Relaxed surfaces of PbS2 (Pa-3)

Miller indices refer to the conventional cell with roughly a = 7.0 Å. A slab's termination, or an adsorbate's site, needn't be the most stable one. Unless it was free, the lattice is the bulk crystal's, which may come from another functional.

A (100) slab (8 Pb and 16 S atoms), relaxed in r2SCAN+rVV10:
24
Lattice="6.8853 0 0 0 6.8853 0 0 0 25.9489" pbc="T T F"
S 2.814 2.845 7.384
S 0.628 6.288 7.384
Pb 3.446 0.007 7.692
Pb 6.882 3.45 7.692
S 6.309 0.6 8.579
S 4.019 4.043 8.579
S 2.947 0.589 10.306
S 0.495 4.031 10.306
Pb 3.415 3.435 11.191
Pb 0.027 6.877 11.191
S 6.244 2.85 11.583
S 4.084 6.293 11.583
S 2.801 2.85 14.366
S 0.641 6.293 14.366
Pb 6.858 3.435 14.758
Pb 3.47 6.877 14.758
S 6.39 0.589 15.643
S 3.938 4.031 15.643
S 2.866 0.6 17.37
S 0.576 4.043 17.37
Pb 0.004 0.007 18.257
Pb 3.439 3.45 18.257
S 6.257 2.845 18.565
S 4.071 6.288 18.565

A (201) slab (16 Pb and 32 S atoms), relaxed in r2SCAN+rVV10:
48
Lattice="6.8853 0 0 0 15.3959 0 0 0 26.8085" pbc="T T F"
S 0.665 4.683 7.539
S 2.749 13.151 8.086
Pb 3.315 4.768 8.176
Pb 6.738 12.49 8.175
S 3.982 11.547 8.533
S 2.861 7.34 8.952
S 0.629 0.704 9.193
S 6.377 4.875 9.233
Pb 3.429 0.126 9.358
Pb 6.815 7.577 9.414
S 6.299 14.562 9.889
S 0.424 10.643 10.122
S 4.071 8.016 10.51
S 2.849 3.997 10.781
Pb 0.07 2.949 11.147
Pb 3.348 10.92 11.106
S 4.062 2.418 11.373
S 3.105 13.878 11.539
S 6.158 11.077 11.798
S 0.52 7.106 12.074
Pb 3.442 6.233 12.644
Pb 0.161 13.78 12.602
S 6.258 5.48 12.672
S 4.287 14.306 13.193
S 0.844 1.09 13.616
S 2.815 9.916 14.136
Pb 3.604 1.616 14.206
Pb 6.884 9.163 14.165
S 3.963 8.29 14.734
S 2.716 4.319 15.01
S 6.548 1.518 15.269
S 0.62 12.978 15.435
Pb 6.791 4.476 15.702
Pb 3.513 12.447 15.662
S 6.292 11.399 16.028
S 0.628 7.38 16.298
S 3.866 4.753 16.686
S 2.856 0.834 16.92
Pb 3.372 7.819 17.394
Pb 6.872 15.27 17.451
S 2.934 10.52 17.576
S 4.072 14.692 17.616
S 6.304 8.056 17.857
S 0.539 3.849 18.275
Pb 3.295 2.905 18.634
Pb 6.758 10.628 18.632
S 6.192 2.245 18.722
S 4.108 10.713 19.269

A (210) slab (16 Pb and 32 S atoms), relaxed in r2SCAN+rVV10 with the first 18 atoms held:
48
Lattice="6.8853 0 0 0 15.3959 0 0 0 26.2714" pbc="T T F"
S 2.842 3.885 10.826
S 0.601 11.583 10.826
S 0.601 0.269 11.292
S 2.842 7.967 11.292
Pb 3.443 0 12.097
Pb 0 7.698 12.097
S 4.043 7.429 12.903
S 6.285 15.127 12.903
S 6.285 3.813 13.368
S 4.043 11.511 13.368
Pb 3.443 4.619 13.637
Pb 0 12.317 13.637
S 0.601 5.424 13.905
S 2.842 13.122 13.905
S 2.842 1.808 14.371
S 0.601 9.506 14.371
Pb 0 1.54 15.177
Pb 3.443 9.238 15.177
S 6.221 0.821 7.516
S 4.107 8.519 7.516
Pb 3.47 1.684 7.627
Pb 6.858 9.382 7.627
S 0.577 2.457 7.797
S 2.866 10.155 7.797
S 0.616 6.813 8.267
S 2.826 14.511 8.267
Pb 3.421 6.352 9.064
Pb 0.022 14.05 9.064
S 6.317 6.057 9.798
S 4.011 13.755 9.798
S 4.023 2.285 10.223
S 6.305 9.983 10.223
Pb 0.052 3.152 10.427
Pb 3.391 10.85 10.427
S 4.021 1.485 16.059
S 6.307 9.183 16.059
S 4.05 5.295 16.332
S 6.278 12.993 16.332
Pb 0.15 6.1 16.66
Pb 3.293 13.798 16.66
S 2.844 6.853 16.976
S 0.599 14.551 16.976
S 0.742 3.474 17.066
S 2.701 11.172 17.066
Pb 3.708 3.298 18.145
Pb 6.62 10.996 18.145
S 6.375 3.129 18.678
S 3.953 10.827 18.678

A (511) slab (32 Pb and 64 S atoms), relaxed in r2SCAN+rVV10 with the first 41 atoms held:
96
Lattice="9.7372 0 0 4.8686 25.2981 0 0 0 27.8171" pbc="T T F"
S 4.019 7.332 11.416
S 8.152 19.981 11.416
S 4.869 11.527 11.478
S 12.172 19.164 11.647
S 12.172 21.125 12.341
S 4.869 3.465 12.51
S 5.718 7.659 12.572
S 6.454 20.308 12.572
S 8.888 2.647 12.741
Pb 2.434 5.153 12.657
Pb 7.303 5.153 12.657
S 3.284 15.297 12.741
Pb 4.869 17.802 12.657
Pb 9.737 17.802 12.657
S 9.737 6.842 12.803
S 7.303 14.479 12.973
S 7.303 16.441 13.666
S 4.869 24.078 13.835
S 0.849 2.974 13.897
S 11.322 15.623 13.897
Pb 2.434 0.468 13.982
Pb 7.303 0.468 13.982
Pb 4.869 13.118 13.982
Pb 9.737 13.118 13.982
S 4.869 2.157 14.128
S 8.152 10.612 14.066
S 8.888 23.261 14.066
S 2.434 9.794 14.298
S 2.434 11.756 14.991
S 6.454 10.939 15.222
S 9.737 19.393 15.16
S 10.586 23.588 15.222
Pb 4.869 8.433 15.307
Pb 9.737 8.433 15.307
Pb 7.303 21.082 15.307
Pb 12.172 21.082 15.307
S 3.284 5.927 15.392
S 4.019 18.576 15.392
S 4.869 22.77 15.453
S 7.303 5.11 15.623
S 7.303 7.071 16.316
S 5.224 22.011 7.503
Pb 7.372 23.538 7.622
S 8.93 21.359 7.822
S 10.748 21.879 8.689
Pb 7.396 19.144 8.826
Pb 12.212 19.266 8.837
S 9.877 17.548 8.85
S 4.098 16.772 9.079
S 5.073 20.787 9.171
S 4.981 12.943 9.974
Pb 7.391 14.494 10.149
Pb 12.339 14.589 10.101
Pb 5.025 1.678 10.206
S 5.838 17.002 10.188
S 12.941 24.836 10.177
S 7.413 23.961 10.339
S 8.98 12.052 10.357
S 9.865 16.18 10.41
S 2.599 0.703 10.736
Pb 9.783 22.412 11.226
Pb 4.718 22.684 11.24
S 9.739 8.211 11.257
S 11.203 24.943 11.288
Pb 7.384 9.959 11.402
Pb 2.431 9.805 11.471
S 10.681 12.362 11.506
S 5.171 14.937 16.341
S 1.525 6.258 16.422
S 8.298 1.171 16.51
Pb 9.843 3.661 16.501
Pb 4.891 3.565 16.577
S 2.532 0.281 16.707
S 8.699 14.191 16.723
Pb 12.313 16.393 16.716
Pb 7.395 16.791 16.666
S 5.502 19.071 16.772
S 10.009 18.373 16.971
S 2.483 2.236 17.401
S 6.576 1.509 17.618
Pb 7.285 12.118 17.692
S 5.086 13.501 17.838
S 8.193 21.911 17.835
Pb 9.912 24.358 17.841
S 10.374 14.191 17.949
Pb 4.963 24.18 17.883
S 12.158 20.994 18.129
S 12.269 22.967 18.76
S 6.49 22.052 19.016
S 3.283 17.041 19.334
Pb 9.701 19.907 19.27
S 7.314 16.379 19.444
Pb 4.774 19.603 19.375
S 7.343 18.393 19.964
S 11.18 17.571 20.139
Pb 9.656 15.341 20.302
